Relaxed structures from a DFT study of the Sb vacancy at the intrinsic stacking fault on (111) in GaSb (F-43m)

They can include metastable forms and reference structures, such as a clean host or a free molecule. Learned potentials proposed many of the starting structures, and made any amorphous part.

A guest at one site (Ga96Sb95, charge +1), relaxed in r2SCAN:
191
Lattice="13.009 -7.5107 0 0 15.0215 0 0 0 28.3559" pbc="T T T"
Ga 6.542 3.776 0.023
Ga 4.721 -0.216 0.132
Ga 2.174 4.196 0.132
Sb 0.128 0.073 2.313
Sb 6.533 -3.745 2.643
Sb 10.869 -3.743 2.633
Sb 8.716 0.023 2.643
Sb 10.888 3.789 2.62
Sb 0.024 7.53 2.643
Sb 4.379 7.536 2.643
Sb 8.726 7.534 2.62
Sb 2.194 11.284 2.633
Sb 4.353 0.016 2.7
Sb 2.191 3.76 2.7
Sb 6.56 3.787 2.659
Ga 10.971 6.333 3.39
Ga 8.708 -4.993 3.526
Ga 2.129 -1.222 3.484
Ga 6.568 -1.248 3.538
Ga 10.875 -1.246 3.533
Ga 0.006 2.454 3.484
Ga 4.404 2.542 3.537
Ga 8.73 2.529 3.531
Ga 2.203 6.311 3.538
Ga 6.556 6.295 3.531
Ga 0.031 10.037 3.526
Ga 4.359 10.04 3.533
Sb 2.175 -1.233 6.147
Sb 0.02 2.5 6.147
Sb 10.905 6.295 6.084
Sb 8.695 -4.998 6.179
Sb 6.528 -1.238 6.188
Sb 10.862 -1.242 6.183
Sb 4.356 2.515 6.187
Sb 8.706 2.52 6.179
Sb 2.193 6.271 6.188
Sb 6.536 6.279 6.179
Sb 0.019 10.028 6.179
Sb 4.356 10.027 6.183
Ga 4.344 -2.484 7.048
Ga 0.021 5.004 7.048
Ga 8.732 5.041 7.017
Ga 10.866 -6.256 7.052
Ga 8.698 -2.498 7.068
Ga 2.181 1.259 7.058
Ga 6.533 1.27 7.064
Ga 10.867 1.261 7.072
Ga 4.367 5.022 7.064
Ga 2.185 8.781 7.068
Ga 6.526 8.779 7.072
Ga 0.016 12.538 7.052
Sb 10.852 -6.258 9.707
Sb 4.341 -2.493 9.705
Sb 8.682 -2.499 9.719
Sb 2.177 1.256 9.71
Sb 6.518 1.259 9.716
Sb 10.852 1.257 9.723
Sb 0.012 5.006 9.705
Sb 4.349 5.015 9.715
Sb 8.7 5.022 9.683
Sb 2.177 8.767 9.719
Sb 6.515 8.769 9.723
Sb 0.007 12.526 9.707
Ga 10.852 -3.756 10.599
Ga 6.509 -3.747 10.605
Ga 0.009 0.005 10.604
Ga 4.345 0.008 10.602
Ga 8.683 0.004 10.609
Ga 2.18 3.758 10.602
Ga 6.528 3.768 10.587
Ga 10.849 3.764 10.606
Ga 0.01 7.509 10.605
Ga 4.346 7.517 10.609
Ga 8.685 7.513 10.606
Ga 2.174 11.275 10.599
Sb 10.838 -3.761 13.271
Sb 4.333 -0.001 13.273
Sb 8.667 -0.004 13.28
Sb 13.007 -0.007 13.276
Sb 2.166 3.752 13.273
Sb 6.504 3.754 13.263
Sb 10.832 3.756 13.278
Sb 4.331 7.507 13.28
Sb 8.669 7.502 13.278
Sb 13.005 7.508 13.275
Sb 2.163 11.265 13.271
Sb 6.498 11.267 13.276
Ga 8.67 -2.51 14.17
Ga 13.005 -2.514 14.169
Ga 2.163 1.248 14.166
Ga 10.836 1.248 14.163
Ga 6.497 1.253 14.168
Ga 4.334 4.999 14.168
Ga 8.658 4.998 14.185
Ga 13.002 5.003 14.168
Ga 2.161 8.762 14.17
Ga 6.499 8.759 14.163
Ga 10.834 8.757 14.168
Ga 4.326 12.518 14.169
Sb 8.665 -2.518 16.842
Sb 12.998 -2.521 16.841
Sb 2.152 1.242 16.839
Sb 6.486 1.242 16.843
Sb 10.826 1.242 16.832
Sb 4.32 4.995 16.843
Sb 12.989 4.998 16.839
Sb 10.824 8.748 16.839
Sb 2.153 8.761 16.842
Sb 6.489 8.754 16.832
Sb 4.316 12.515 16.841
Sb 8.634 4.984 16.862
Ga 10.834 -3.774 17.74
Ga 4.317 -0.003 17.737
Ga 8.659 -0.011 17.719
Ga 12.994 -0.014 17.713
Ga 2.157 3.739 17.737
Ga 10.818 3.744 17.723
Ga 4.32 7.503 17.719
Ga 8.652 7.495 17.723
Ga 12.994 7.501 17.725
Ga 2.149 11.268 17.74
Ga 6.486 11.259 17.713
Ga 6.46 3.729 17.775
Sb 10.826 -3.784 20.402
Sb 4.305 -0.011 20.402
Sb 8.647 -0.016 20.373
Sb 12.984 -0.023 20.364
Sb 2.143 3.732 20.402
Sb 10.805 3.739 20.376
Sb 4.31 7.495 20.373
Sb 8.641 7.486 20.376
Sb 12.978 7.492 20.383
Sb 2.136 11.266 20.402
Sb 6.473 11.255 20.364
Sb 6.422 3.707 20.452
Ga 10.816 -1.27 21.249
Ga 12.975 2.479 21.238
Ga 4.309 10 21.249
Ga 8.635 9.996 21.238
Ga 13.004 -5.042 21.295
Ga 6.48 -1.267 21.255
Ga 8.636 2.487 21.258
Ga 2.143 6.244 21.255
Ga 6.472 6.234 21.258
Ga 10.81 6.24 21.264
Ga 2.136 13.781 21.295
Ga 4.239 2.446 21.408
Sb 6.48 -1.261 23.912
Sb 10.809 -1.282 23.906
Sb 8.618 2.486 23.914
Sb 12.958 2.451 23.888
Sb 2.149 6.241 23.912
Sb 6.463 6.219 23.914
Sb 10.827 6.25 23.916
Sb 4.295 10 23.906
Sb 8.602 9.995 23.888
Sb 12.991 -5.066 23.976
Sb 2.109 13.782 23.976
Sb 4.097 2.364 24.133
Ga 8.641 -2.529 24.782
Ga 12.991 -2.536 24.754
Ga 10.791 1.22 24.784
Ga 6.422 1.252 24.767
Ga 4.296 4.934 24.767
Ga 12.985 4.933 24.771
Ga 8.657 4.997 24.775
Ga 2.131 8.747 24.782
Ga 6.453 8.734 24.784
Ga 10.765 8.778 24.771
Ga 4.3 12.517 24.754
Ga 1.867 1.077 25.371
Sb 10.923 -6.267 27.409
Sb 8.693 -2.496 27.439
Sb 12.957 -2.478 27.419
Sb 6.565 1.291 27.427
Sb 10.871 1.293 27.437
Sb 4.401 5.039 27.427
Sb 8.691 5.017 27.433
Sb 2.186 8.775 27.439
Sb 6.556 8.767 27.437
Sb 4.333 12.459 27.419
Sb 0.034 12.592 27.409
Ga 0.409 0.235 27.811
Ga 10.831 -3.791 28.341
Ga 10.878 3.813 28.331
Ga 8.742 7.513 28.331
Ga 2.133 11.275 28.341
Ga 6.546 -3.758 28.35
Ga 8.733 0.002 28.352
Ga 0.019 7.547 28.35
Ga 4.369 7.561 28.352
